Relaxed structures from a DFT study of a free-standing 0.69 nm thick (100) film of ZrN (Fm-3m); 3 atomic layers

They can include metastable forms, forms that only their symmetry keeps from distorting, and reference structures, such as a clean host or a free molecule. Many lattices were held, and may come from another functional.

A film (3 N and 3 Zr atoms), relaxed in PBEsol:
6
Lattice="3.2402 0 0 0 3.2402 0 0 0 19.6" pbc="T T F"
N 1.62 1.62 7.454
Zr 0 0 7.659
N 0 0 9.8
Zr 1.62 1.62 9.8
Zr 0 0 11.941
N 1.62 1.62 12.146

A film (3 N and 3 Zr atoms), relaxed in r2SCAN:
6
Lattice="3.2402 0 0 0 3.2402 0 0 0 19.6" pbc="T T F"
N 1.62 1.62 7.428
Zr 0 0 7.638
N 0 0 9.8
Zr 1.62 1.62 9.8
Zr 0 0 11.962
N 1.62 1.62 12.172
